Relaxed structures from a DFT study of Re on Mo's site at the 1/2⟨111⟩ edge dislocation in Mo (Im-3m)

They can include metastable forms and reference structures, such as a clean host or a free molecule. Learned potentials proposed many of the starting structures, and made any amorphous part.

The defect in the dipole's cell (Mo608Re), relaxed in PBEsol with the first 427 atoms held:
609
Lattice="39.4671 0 0 0.48 30.9928 -2.5555 0 0 7.6665" pbc="T T T"
Mo 0.737 15.525 -1.279
Mo 3.352 15.666 -1.283
Mo 16.553 15.688 -1.271
Mo 5.978 15.79 -1.285
Mo 13.926 15.808 -1.269
Mo 8.623 15.868 -1.281
Mo 11.278 15.875 -1.274
Mo 29.684 19.533 -1.282
Mo 27.104 19.623 -1.289
Mo 32.266 19.604 -1.273
Mo 24.531 19.795 -1.278
Mo 34.839 19.768 -1.281
Mo 37.435 19.928 -1.289
Mo 21.933 19.953 -1.27
Mo 0.596 20.058 -1.292
Mo 19.305 20.083 -1.265
Mo 3.249 20.169 -1.292
Mo 16.651 20.191 -1.264
Mo 5.921 20.255 -1.288
Mo 8.605 20.305 -1.281
Mo 11.294 20.31 -1.274
Mo 13.979 20.27 -1.267
Mo 27.971 24.166 -1.327
Mo 25.057 24.304 -1.307
Mo 22.265 24.427 -1.293
Mo 37.087 24.398 -1.264
Mo 19.516 24.539 -1.283
Mo 39.84 24.508 -1.276
Mo 3.116 24.606 -1.279
Mo 16.776 24.633 -1.279
Mo 5.853 24.684 -1.278
Mo 8.585 24.732 -1.278
Mo 11.314 24.739 -1.277
Mo 14.043 24.704 -1.277
Mo 28.253 28.445 -1.284
Mo 31.094 28.434 -1.273
Mo 33.944 28.545 -1.273
Mo 25.401 28.574 -1.285
Mo 22.545 28.731 -1.287
Mo 36.798 28.696 -1.271
Mo 39.632 28.833 -1.274
Mo 19.711 28.874 -1.284
Mo 2.982 28.958 -1.275
Mo 16.897 29.002 -1.282
Mo 5.782 29.067 -1.276
Mo 8.563 29.141 -1.276
Mo 14.105 29.103 -1.283
Mo 11.332 29.156 -1.281
Mo 31.349 24.154 -1.236
Mo 34.287 24.279 -1.249
Mo 7.921 9.15 -0.061
Mo 0.536 0.027 -0.001
Mo 17.433 0.123 -0.001
Mo 3.369 0.162 -0.002
Mo 6.193 0.287 -0.003
Mo 14.602 0.259 -0.001
Mo 8.998 0.365 -0.001
Mo 11.792 0.355 -0.001
Mo 37.024 4.211 -0.005
Mo 0.342 4.321 -0.009
Mo 3.151 4.448 -0.015
Mo 6.005 4.602 -0.018
Mo 14.806 4.567 0.015
Mo 11.882 4.737 0
Mo 8.942 4.756 -0.001
Mo 36.887 8.604 0.007
Mo 39.581 8.703 0.005
Mo 2.783 8.817 0
Mo 5.402 8.957 -0.021
Mo 10.372 9.237 0.008
Mo 36.768 13.08 0.011
Mo 39.395 13.207 0.009
Mo 2.541 13.349 0.006
Mo 5.145 13.5 0.004
Mo 7.76 13.626 0.002
Mo 13.021 13.609 -0.001
Mo 10.391 13.67 0
Mo 34.056 17.456 -0.006
Mo 36.662 17.604 -0.008
Mo 39.271 17.75 -0.011
Mo 2.426 17.883 -0.013
Mo 18.353 17.864 0.012
Mo 5.066 17.995 -0.012
Mo 15.719 17.981 0.014
Mo 7.724 18.072 -0.007
Mo 10.396 18.096 0.002
Mo 13.065 18.064 0.01
Mo 28.889 21.777 -0.039
Mo 31.322 21.8 0.047
Mo 26.404 21.953 -0.046
Mo 33.816 21.99 0.031
Mo 23.836 22.123 -0.01
Mo 36.407 22.143 0.001
Mo 21.19 22.253 0.002
Mo 39.064 22.264 -0.007
Mo 2.286 22.367 -0.008
Mo 15.813 22.448 0.007
Mo 18.508 22.36 0.006
Mo 4.986 22.452 -0.007
Mo 7.693 22.509 -0.004
Mo 10.401 22.529 0.001
Mo 13.109 22.507 0.004
Mo 30.154 26.221 -0.002
Mo 27.205 26.314 -0.014
Mo 33.105 26.345 0.016
Mo 24.314 26.489 -0.017
Mo 35.979 26.508 0.014
Mo 21.483 26.634 -0.013
Mo 38.8 26.642 0.008
Mo 2.124 26.756 0.004
Mo 18.688 26.756 -0.007
Mo 4.898 26.854 0.002
Mo 7.657 26.924 0.001
Mo 10.407 26.95 0
Mo 13.156 26.926 -0.003
Mo 15.914 26.857 -0.004
Mo 32.944 30.681 0
Mo 35.763 30.797 -0.001
Mo 38.594 30.931 -0.001
Mo 12.836 9.119 0.058
Mo 4.847 6.682 1.25
Mo 7.726 6.818 1.226
Mo 26.007 24.257 1.242
Mo 36.157 2.006 1.274
Mo 38.969 2.127 1.272
Mo 2.33 2.26 1.269
Mo 5.179 2.408 1.269
Mo 8.033 2.543 1.271
Mo 13.721 2.477 1.281
Mo 10.875 2.571 1.279
Mo 36.044 6.367 1.277
Mo 38.785 6.46 1.275
Mo 2.066 6.567 1.267
Mo 14.068 6.742 1.31
Mo 11.056 6.852 1.3
Mo 35.934 10.801 1.29
Mo 38.594 10.906 1.29
Mo 1.764 11.03 1.288
Mo 4.369 11.178 1.281
Mo 6.945 11.353 1.271
Mo 12.107 11.42 1.286
Mo 9.524 11.462 1.274
Mo 35.846 15.293 1.283
Mo 38.463 15.43 1.279
Mo 1.608 15.573 1.275
Mo 4.225 15.71 1.271
Mo 6.857 15.822 1.271
Mo 14.804 15.772 1.287
Mo 9.509 15.879 1.276
Mo 12.163 15.86 1.284
Mo 30.546 19.54 1.279
Mo 27.963 19.579 1.267
Mo 25.39 19.734 1.272
Mo 33.125 19.651 1.282
Mo 35.701 19.825 1.271
Mo 22.803 19.905 1.283
Mo 20.184 20.042 1.288
Mo 38.308 19.973 1.265
Mo 1.477 20.097 1.264
Mo 4.138 20.201 1.263
Mo 14.872 20.248 1.29
Mo 17.538 20.157 1.291
Mo 6.814 20.276 1.27
Mo 9.502 20.311 1.276
Mo 12.19 20.302 1.284
Mo 29.027 24.149 1.255
Mo 32.351 24.185 1.327
Mo 35.228 24.321 1.302
Mo 23.188 24.387 1.257
Mo 38.007 24.436 1.286
Mo 1.288 24.542 1.279
Mo 20.43 24.503 1.27
Mo 4.029 24.635 1.277
Mo 17.689 24.604 1.276
Mo 6.765 24.704 1.276
Mo 9.495 24.739 1.278
Mo 12.223 24.732 1.278
Mo 14.953 24.684 1.278
Mo 29.2 28.429 1.274
Mo 26.354 28.522 1.272
Mo 32.042 28.46 1.282
Mo 34.896 28.595 1.284
Mo 23.495 28.68 1.269
Mo 37.745 28.743 1.284
Mo 20.653 28.828 1.27
Mo 1.106 28.876 1.282
Mo 3.917 28.997 1.28
Mo 17.833 28.961 1.272
Mo 6.712 29.097 1.28
Mo 12.255 29.145 1.275
Mo 15.033 29.074 1.272
Mo 9.486 29.154 1.278
Mo 37.95 4.246 2.55
Mo 1.275 4.361 2.545
Mo 4.096 4.495 2.539
Mo 6.971 4.659 2.537
Mo 6.254 9.014 2.521
Mo 8.748 9.203 2.507
Mo 34.926 17.504 2.549
Mo 37.531 17.654 2.547
Mo 0.676 17.796 2.544
Mo 3.303 17.923 2.542
Mo 5.95 18.025 2.544
Mo 29.695 21.763 2.547
Mo 27.233 21.879 2.495
Mo 24.703 22.072 2.538
Mo 0.491 22.3 2.548
Mo 3.185 22.398 2.547
Mo 5.887 22.475 2.549
Mo 25.269 26.432 2.539
Mo 22.421 26.589 2.541
Mo 19.617 26.718 2.547
Mo 1.48 0.072 2.554
Mo 4.312 0.206 2.554
Mo 15.544 0.216 2.554
Mo 7.13 0.321 2.553
Mo 12.727 0.331 2.556
Mo 9.93 0.373 2.554
Mo 35.176 4.148 2.552
Mo 12.871 4.684 2.567
Mo 9.923 4.78 2.555
Mo 37.787 8.635 2.562
Mo 1.008 8.739 2.56
Mo 3.665 8.86 2.552
Mo 13.665 9.045 2.599
Mo 11.18 9.222 2.593
Mo 37.646 13.12 2.566
Mo 0.801 13.253 2.564
Mo 3.409 13.399 2.561
Mo 6.015 13.547 2.559
Mo 13.892 13.569 2.553
Mo 8.635 13.652 2.557
Mo 11.269 13.661 2.556
Mo 32.312 17.377 2.552
Mo 19.227 17.82 2.566
Mo 16.6 17.945 2.569
Mo 13.952 18.041 2.567
Mo 8.614 18.086 2.55
Mo 11.287 18.092 2.56
Mo 32.148 21.854 2.614
Mo 34.668 22.046 2.574
Mo 22.076 22.214 2.556
Mo 37.289 22.186 2.553
Mo 19.405 22.326 2.561
Mo 16.712 22.421 2.562
Mo 8.596 22.52 2.553
Mo 11.304 22.526 2.557
Mo 14.012 22.491 2.56
Mo 31.135 26.246 2.554
Mo 28.195 26.261 2.554
Mo 34.071 26.401 2.572
Mo 36.924 26.555 2.568
Mo 39.732 26.682 2.562
Mo 3.05 26.791 2.558
Mo 16.837 26.826 2.55
Mo 5.819 26.882 2.557
Mo 8.574 26.938 2.556
Mo 11.323 26.948 2.554
Mo 14.074 26.907 2.552
Mo 33.881 30.716 2.556
Mo 36.706 30.841 2.555
Mo 39.539 30.976 2.555
Mo 34.292 1.935 3.829
Mo 37.092 2.045 3.829
Mo 0.443 2.17 3.827
Mo 3.277 2.308 3.824
Mo 14.674 2.425 3.839
Mo 6.132 2.458 3.825
Mo 8.98 2.568 3.826
Mo 11.822 2.555 3.837
Mo 36.957 6.397 3.832
Mo 0.233 6.494 3.828
Mo 2.987 6.605 3.816
Mo 5.788 6.724 3.801
Mo 8.73 6.847 3.791
Mo 36.823 10.834 3.845
Mo 39.476 10.945 3.845
Mo 2.636 11.076 3.842
Mo 5.231 11.236 3.833
Mo 7.805 11.399 3.826
Mo 12.967 11.376 3.841
Mo 10.387 11.468 3.835
Mo 34.094 15.213 3.839
Mo 36.719 15.337 3.837
Mo 39.334 15.478 3.833
Mo 2.48 15.62 3.828
Mo 15.679 15.732 3.841
Mo 5.101 15.752 3.825
Mo 7.739 15.848 3.828
Mo 13.045 15.837 3.841
Mo 10.394 15.881 3.835
Mo 28.822 19.548 3.825
Mo 31.406 19.565 3.838
Mo 26.245 19.673 3.825
Mo 33.982 19.707 3.835
Mo 23.668 19.852 3.836
Mo 36.566 19.879 3.825
Mo 21.06 19.999 3.843
Mo 39.184 20.016 3.82
Mo 2.362 20.134 3.819
Mo 18.423 20.121 3.846
Mo 5.028 20.23 3.821
Mo 15.762 20.221 3.846
Mo 7.709 20.293 3.827
Mo 10.398 20.313 3.834
Mo 13.085 20.288 3.841
Mo 30.25 24.149 3.846
Mo 26.979 24.205 3.786
Mo 24.119 24.346 3.808
Mo 21.346 24.466 3.824
Mo 38.925 24.473 3.838
Mo 2.202 24.575 3.833
Mo 18.602 24.572 3.83
Mo 4.942 24.661 3.832
Mo 7.675 24.72 3.832
Mo 10.405 24.741 3.833
Mo 13.133 24.72 3.833
Mo 15.864 24.66 3.832
Mo 30.148 28.426 3.835
Mo 27.305 28.478 3.828
Mo 32.991 28.498 3.837
Mo 24.448 28.627 3.825
Mo 35.848 28.646 3.84
Mo 21.598 28.781 3.825
Mo 38.689 28.789 3.839
Mo 2.045 28.918 3.836
Mo 18.771 28.919 3.827
Mo 4.851 29.034 3.835
Mo 15.964 29.04 3.828
Mo 7.638 29.122 3.835
Mo 13.179 29.128 3.829
Mo 10.409 29.159 3.832
Mo 12.106 6.833 3.881
Mo 33.33 24.232 3.87
Mo 36.161 24.359 3.853
Mo 2.425 0.117 5.11
Mo 5.254 0.248 5.109
Mo 16.488 0.17 5.109
Mo 8.065 0.348 5.109
Mo 13.663 0.298 5.111
Mo 10.86 0.369 5.109
Mo 36.099 4.179 5.106
Mo 38.878 4.283 5.103
Mo 2.211 4.403 5.099
Mo 5.047 4.546 5.093
Mo 13.843 4.626 5.127
Mo 7.948 4.712 5.099
Mo 10.895 4.772 5.108
Mo 38.685 8.668 5.117
Mo 1.898 8.776 5.114
Mo 4.54 8.907 5.101
Mo 7.095 9.082 5.061
Mo 9.574 9.234 5.087
Mo 35.888 13.042 5.121
Mo 38.521 13.163 5.121
Mo 1.672 13.3 5.119
Mo 4.277 13.45 5.115
Mo 14.762 13.523 5.107
Mo 6.886 13.59 5.114
Mo 12.146 13.64 5.111
Mo 9.513 13.667 5.112
Mo 33.185 17.413 5.106
Mo 35.794 17.554 5.105
Mo 38.4 17.703 5.101
Mo 1.55 17.84 5.099
Mo 17.478 17.906 5.124
Mo 4.184 17.96 5.098
Mo 14.837 18.013 5.123
Mo 6.836 18.051 5.101
Mo 9.504 18.094 5.109
Mo 12.177 18.081 5.118
Mo 28.059 21.819 5.053
Mo 30.495 21.768 5.135
Mo 25.558 22.018 5.081
Mo 35.532 22.096 5.119
Mo 22.958 22.17 5.108
Mo 38.174 22.226 5.106
Mo 1.388 22.334 5.103
Mo 20.299 22.291 5.116
Mo 4.085 22.426 5.103
Mo 17.611 22.392 5.118
Mo 6.79 22.494 5.105
Mo 9.499 22.527 5.11
Mo 12.207 22.519 5.113
Mo 14.913 22.471 5.117
Mo 29.181 26.228 5.112
Mo 32.129 26.291 5.121
Mo 26.233 26.372 5.093
Mo 23.365 26.541 5.095
Mo 35.029 26.457 5.126
Mo 37.864 26.6 5.121
Mo 1.196 26.72 5.116
Mo 20.548 26.677 5.101
Mo 3.974 26.824 5.113
Mo 17.761 26.792 5.105
Mo 6.739 26.905 5.112
Mo 9.491 26.947 5.111
Mo 12.239 26.94 5.108
Mo 14.993 26.884 5.107
Mo 32.009 30.654 5.112
Mo 34.821 30.755 5.111
Mo 37.65 30.886 5.111
Mo 12.011 9.179 5.168
Mo 32.975 21.922 5.159
Mo 6.746 6.771 6.35
Mo 35.223 1.969 6.385
Mo 38.03 2.085 6.383
Mo 1.385 2.214 6.382
Mo 4.227 2.357 6.38
Mo 15.628 2.372 6.396
Mo 7.084 2.505 6.384
Mo 12.77 2.521 6.391
Mo 9.927 2.575 6.386
Mo 37.871 6.428 6.387
Mo 1.149 6.53 6.381
Mo 3.913 6.644 6.367
Mo 13.098 6.794 6.433
Mo 9.837 6.851 6.375
Mo 37.71 10.868 6.401
Mo 0.888 10.987 6.401
Mo 3.505 11.125 6.396
Mo 6.089 11.297 6.385
Mo 13.826 11.325 6.396
Mo 8.665 11.438 6.381
Mo 11.248 11.452 6.396
Mo 34.971 15.251 6.394
Mo 37.592 15.383 6.391
Mo 19.166 15.547 -1.276
Mo 25.998 4.094 0.001
Mo 28.748 4.057 -0.002
Mo 31.498 4.064 -0.002
Mo 34.255 4.12 -0.003
Mo 23.236 4.171 0.006
Mo 20.459 4.282 0.007
Mo 17.655 4.411 0.012
Mo 26.059 8.509 -0.005
Mo 28.765 8.474 0.002
Mo 31.476 8.481 0.003
Mo 34.185 8.527 0.005
Mo 23.364 8.578 -0.02
Mo 20.67 8.673 -0.01
Mo 17.996 8.785 -0.003
Mo 15.368 8.926 0.015
Mo 28.783 12.905 -0.008
Mo 31.457 12.915 0.004
Mo 26.118 12.956 -0.014
Mo 34.122 12.977 0.009
Mo 23.471 13.057 -0.012
Mo 20.845 13.178 -0.011
Mo 18.233 13.32 -0.008
Mo 15.631 13.473 -0.004
Mo 28.803 17.339 -0.002
Mo 31.436 17.349 -0.004
Mo 26.179 17.429 0.001
Mo 23.573 17.576 0.003
Mo 20.97 17.726 0.008
Mo 30.144 30.629 -0.001
Mo 27.348 30.668 -0.002
Mo 24.531 30.783 -0.001
Mo 21.697 30.924 -0.001
Mo 30.587 1.848 1.276
Mo 25.041 1.925 1.281
Mo 27.819 1.856 1.279
Mo 33.362 1.905 1.274
Mo 22.243 2.039 1.281
Mo 19.423 2.171 1.284
Mo 16.58 2.319 1.284
Mo 25.12 6.317 1.277
Mo 27.847 6.27 1.278
Mo 30.577 6.263 1.278
Mo 33.308 6.298 1.277
Mo 22.388 6.397 1.277
Mo 19.645 6.496 1.282
Mo 16.887 6.612 1.295
Mo 27.879 10.697 1.273
Mo 30.57 10.689 1.279
Mo 33.257 10.725 1.285
Mo 22.537 10.84 1.261
Mo 25.201 10.751 1.265
Mo 19.889 10.956 1.264
Mo 17.269 11.093 1.27
Mo 14.681 11.264 1.281
Mo 27.909 15.139 1.271
Mo 30.563 15.121 1.277
Mo 25.268 15.227 1.268
Mo 33.214 15.18 1.283
Mo 22.647 15.355 1.271
Mo 20.036 15.498 1.277
Mo 17.425 15.642 1.283
Mo 21.568 8.638 2.543
Mo 24.262 8.552 2.548
Mo 18.883 8.745 2.55
Mo 27.008 12.939 2.542
Mo 24.354 13.016 2.542
Mo 21.721 13.131 2.545
Mo 19.103 13.27 2.546
Mo 18.379 0.075 2.554
Mo 24.162 4.145 2.56
Mo 26.919 4.071 2.555
Mo 29.666 4.052 2.554
Mo 32.416 4.078 2.553
Mo 21.39 4.247 2.563
Mo 18.593 4.365 2.566
Mo 15.762 4.51 2.57
Mo 26.96 8.493 2.563
Mo 29.67 8.472 2.558
Mo 32.38 8.492 2.559
Mo 35.087 8.55 2.562
Mo 16.236 8.876 2.562
Mo 29.676 12.904 2.553
Mo 32.347 12.93 2.562
Mo 35.006 13.008 2.566
Mo 16.498 13.422 2.551
Mo 29.681 17.33 2.553
Mo 27.051 17.39 2.555
Mo 24.441 17.524 2.558
Mo 21.839 17.678 2.562
Mo 28.282 30.645 2.555
Mo 31.076 30.636 2.555
Mo 25.473 30.74 2.554
Mo 22.642 30.876 2.555
Mo 28.742 1.844 3.834
Mo 25.97 1.897 3.836
Mo 31.51 1.861 3.831
Mo 23.178 1.998 3.836
Mo 20.365 2.126 3.838
Mo 17.53 2.268 3.839
Mo 26.03 6.298 3.833
Mo 28.758 6.262 3.834
Mo 31.487 6.27 3.833
Mo 34.22 6.318 3.833
Mo 23.304 6.373 3.836
Mo 20.561 6.463 3.836
Mo 17.809 6.572 3.845
Mo 26.093 10.728 3.823
Mo 28.777 10.691 3.83
Mo 31.467 10.697 3.836
Mo 34.152 10.747 3.843
Mo 23.425 10.801 3.821
Mo 20.769 10.913 3.819
Mo 18.139 11.045 3.822
Mo 15.54 11.203 3.831
Mo 28.794 15.125 3.828
Mo 31.448 15.134 3.835
Mo 26.146 15.191 3.823
Mo 23.519 15.31 3.825
Mo 20.906 15.45 3.83
Mo 18.296 15.595 3.837
Mo 15.018 6.695 3.86
Mo 19.325 0.027 5.11
Mo 25.081 4.117 5.114
Mo 27.833 4.063 5.111
Mo 30.582 4.055 5.109
Mo 33.334 4.097 5.108
Mo 22.315 4.209 5.117
Mo 19.527 4.323 5.119
Mo 16.711 4.458 5.125
Re 25.161 8.528 5.105
Mo 27.864 8.481 5.109
Mo 30.578 8.474 5.113
Mo 33.282 8.508 5.116
Mo 22.464 8.607 5.101
Mo 35.988 8.576 5.118
Mo 19.771 8.708 5.103
Mo 17.115 8.829 5.111
Mo 14.512 8.981 5.138
Mo 27.894 12.917 5.101
Mo 30.567 12.906 5.112
Mo 25.235 12.984 5.097
Mo 33.235 12.951 5.119
Mo 22.595 13.091 5.098
Mo 19.973 13.224 5.1
Mo 17.365 13.37 5.104
Mo 30.558 17.334 5.108
Mo 27.925 17.359 5.11
Mo 25.309 17.475 5.113
Mo 22.706 17.627 5.116
Mo 20.099 17.774 5.12
Mo 29.214 30.631 5.111
Mo 26.412 30.701 5.109
Mo 23.587 30.829 5.11
Mo 20.751 30.972 5.11
Mo 29.664 1.843 6.388
Mo 26.895 1.873 6.391
Mo 32.435 1.88 6.385
Mo 24.11 1.96 6.392
Mo 21.304 2.08 6.393
Mo 18.478 2.219 6.395
Mo 24.211 6.341 6.387
Mo 26.935 6.286 6.385
Mo 29.666 6.262 6.388
Mo 32.398 6.281 6.389
Mo 35.131 6.341 6.388
Mo 21.473 6.428 6.389
Mo 18.728 6.534 6.396
Mo 15.956 6.653 6.411
Mo 26.982 10.705 6.377
Mo 29.672 10.686 6.387
Mo 32.363 10.709 6.395
Mo 24.31 10.776 6.373
Mo 35.043 10.772 6.4
Mo 21.65 10.877 6.373
Mo 19.012 11 6.377
Mo 16.403 11.146 6.383
Mo 29.678 15.118 6.386
Mo 27.026 15.162 6.38
Mo 32.332 15.154 6.393
Mo 24.392 15.266 6.379
Mo 21.775 15.403 6.384

The defect in the perfect supercell (Mo215Re), relaxed in PBEsol with the first 40 atoms held:
216
Lattice="21.6841 0 0 10.8421 19.9182 3.8332 0 0 7.6665" pbc="T T T"
Mo 13.553 0 0
Mo 14.456 0 2.556
Mo 14.456 8.853 2.556
Mo 9.035 13.279 2.556
Mo 11.746 13.279 2.556
Mo 14.456 13.279 2.556
Mo 17.167 13.279 2.556
Mo 13.553 2.213 3.833
Mo 13.553 6.639 3.833
Mo 13.553 11.066 3.833
Mo 21.684 15.492 3.833
Mo 24.395 15.492 3.833
Mo 27.105 15.492 3.833
Mo 12.649 0 5.111
Mo 12.649 8.853 5.111
Mo 9.939 13.279 5.111
Mo 12.649 13.279 5.111
Mo 15.36 13.279 5.111
Mo 18.07 13.279 5.111
Mo 23.491 17.705 5.111
Mo 26.202 17.705 5.111
Mo 11.746 11.066 6.389
Mo 14.456 11.066 6.389
Mo 19.877 15.492 6.389
Mo 22.588 15.492 6.389
Mo 25.298 15.492 6.389
Mo 28.009 15.492 6.389
Mo 13.553 8.853 7.667
Mo 10.842 13.279 7.667
Mo 13.553 13.279 7.667
Mo 16.263 13.279 7.667
Mo 24.395 17.705 7.667
Mo 12.649 11.066 8.944
Mo 15.36 11.066 8.944
Mo 20.781 15.492 8.944
Mo 23.491 15.492 8.944
Mo 26.202 15.492 8.944
Mo 28.912 15.492 8.944
Mo 22.588 17.705 10.222
Mo 25.298 17.705 10.222
Mo 0.002 0.002 0.002
Mo 2.711 0.002 0.001
Mo 8.131 0.001 0.001
Mo 10.842 0 0
Mo 16.264 0 0
Mo 18.974 0.001 0
Mo 1.808 2.215 1.278
Mo 4.512 2.221 1.276
Mo 7.226 2.216 1.278
Mo 9.939 2.213 1.279
Mo 12.649 2.213 1.278
Mo 15.36 2.213 1.278
Mo 18.071 2.213 1.277
Mo 20.782 2.213 1.277
Mo 4.512 6.633 1.276
Mo 7.226 6.637 1.278
Mo 9.939 6.64 1.279
Mo 12.649 6.639 1.278
Mo 15.36 6.639 1.278
Mo 18.071 6.639 1.277
Mo 23.492 6.638 1.278
Mo 22.591 4.426 2.545
Mo 3.613 0.003 2.555
Mo 6.322 0.005 2.554
Mo 9.034 0.001 2.556
Mo 11.746 0 2.556
Mo 17.168 0 2.556
Mo 19.878 0.001 2.556
Mo 3.612 4.427 2.558
Mo 6.321 4.427 2.561
Mo 9.035 4.427 2.557
Mo 11.745 4.426 2.556
Mo 14.457 4.426 2.555
Mo 17.167 4.426 2.555
Mo 19.879 4.426 2.553
Mo 6.322 8.849 2.554
Mo 9.034 8.852 2.556
Mo 11.746 8.853 2.556
Mo 17.167 8.852 2.556
Mo 19.878 8.851 2.556
Mo 22.587 8.855 2.558
Mo 25.297 8.851 2.555
Mo 19.877 13.279 2.556
Mo 22.588 13.278 2.556
Mo 25.298 13.278 2.555
Mo 28.009 13.278 2.555
Mo 2.711 2.215 3.834
Mo 5.418 2.216 3.836
Mo 8.131 2.215 3.835
Mo 10.842 2.213 3.834
Mo 16.264 2.213 3.833
Mo 18.975 2.214 3.833
Mo 21.687 2.215 3.833
Mo 5.418 6.638 3.836
Mo 8.131 6.639 3.835
Mo 10.842 6.64 3.834
Mo 16.264 6.639 3.833
Mo 18.975 6.638 3.833
Mo 21.687 6.637 3.832
Mo 24.395 6.638 3.834
Mo 8.131 11.065 3.833
Mo 10.842 11.066 3.833
Mo 16.263 11.066 3.833
Mo 18.975 11.065 3.834
Mo 21.684 11.064 3.834
Mo 24.395 11.066 3.833
Mo 27.105 11.064 3.833
Mo 10.842 15.493 3.834
Mo 13.553 15.492 3.834
Mo 16.263 15.493 3.834
Mo 18.974 15.492 3.833
Mo 29.816 15.492 3.834
Mo 1.809 0.002 5.112
Mo 4.519 -0.002 5.11
Mo 7.228 0.001 5.111
Mo 9.938 0.001 5.112
Mo 15.36 0 5.111
Mo 18.071 0.001 5.111
Mo 20.784 0.004 5.114
Mo 4.514 4.427 5.124
Mo 7.227 4.427 5.114
Mo 9.939 4.427 5.112
Mo 12.649 4.426 5.111
Mo 15.36 4.426 5.111
Mo 18.071 4.426 5.11
Mo 20.785 4.426 5.108
Mo 23.494 4.426 5.111
Mo 20.784 8.848 5.114
Mo 7.227 8.852 5.111
Mo 9.939 8.852 5.112
Mo 15.36 8.853 5.111
Mo 18.071 8.852 5.111
Mo 23.492 8.851 5.113
Mo 26.203 8.855 5.109
Mo 7.228 13.278 5.111
Mo 20.781 13.279 5.111
Mo 23.491 13.278 5.111
Mo 26.202 13.279 5.111
Mo 9.939 17.705 5.111
Mo 12.649 17.706 5.112
Mo 15.36 17.706 5.111
Mo 18.069 17.707 5.111
Mo 20.78 17.706 5.111
Mo 28.913 17.705 5.111
Mo 3.614 2.215 6.391
Mo 6.324 2.214 6.391
Mo 9.035 2.214 6.39
Mo 11.746 2.213 6.389
Mo 14.457 2.213 6.389
Mo 17.167 2.213 6.388
Mo 19.879 2.216 6.389
Mo 22.594 2.22 6.393
Mo 3.614 6.638 6.39
Mo 6.324 6.639 6.391
Mo 9.035 6.64 6.39
Mo 11.746 6.64 6.389
Mo 14.456 6.639 6.389
Mo 17.167 6.64 6.388
Mo 19.88 6.637 6.389
Mo 22.594 6.632 6.393
Mo 6.325 11.066 6.389
Mo 9.035 11.066 6.389
Mo 17.167 11.065 6.389
Mo 19.878 11.064 6.389
Mo 22.588 11.065 6.389
Mo 25.298 11.065 6.389
Mo 9.036 15.492 6.389
Mo 11.745 15.492 6.389
Mo 14.456 15.493 6.389
Mo 17.167 15.493 6.389
Mo 11.745 19.915 6.392
Mo 5.42 0.003 7.666
Re 2.711 4.426 7.668
Mo 5.419 4.427 7.668
Mo 8.136 4.426 7.669
Mo 10.841 4.427 7.667
Mo 13.553 4.426 7.667
Mo 16.264 4.426 7.666
Mo 18.971 4.426 7.665
Mo 21.687 4.426 7.666
Mo 5.42 8.851 7.666
Mo 8.131 8.852 7.667
Mo 10.842 8.852 7.667
Mo 16.264 8.852 7.666
Mo 18.974 8.851 7.667
Mo 21.686 8.85 7.668
Mo 24.395 8.851 7.667
Mo 8.132 13.279 7.667
Mo 18.974 13.279 7.667
Mo 21.684 13.278 7.666
Mo 24.395 13.279 7.667
Mo 27.105 13.278 7.667
Mo 10.843 17.707 7.667
Mo 13.553 17.705 7.668
Mo 16.263 17.707 7.667
Mo 18.973 17.706 7.666
Mo 21.684 17.705 7.666
Mo 27.106 17.705 7.667
Mo 29.817 17.706 7.667
Mo 20.782 6.639 8.943
Mo 7.227 11.065 8.944
Mo 9.938 11.066 8.945
Mo 18.07 11.065 8.944
Mo 20.781 11.065 8.944
Mo 23.491 11.065 8.944
Mo 26.201 11.065 8.945
Mo 9.939 15.492 8.945
Mo 12.649 15.493 8.944
Mo 15.36 15.492 8.945
Mo 18.07 15.493 8.944
Mo 11.746 17.706 10.223
Mo 14.456 17.706 10.223
Mo 17.167 17.706 10.223
Mo 19.877 17.706 10.222
Mo 28.009 17.706 10.222
Mo 30.72 17.706 10.222
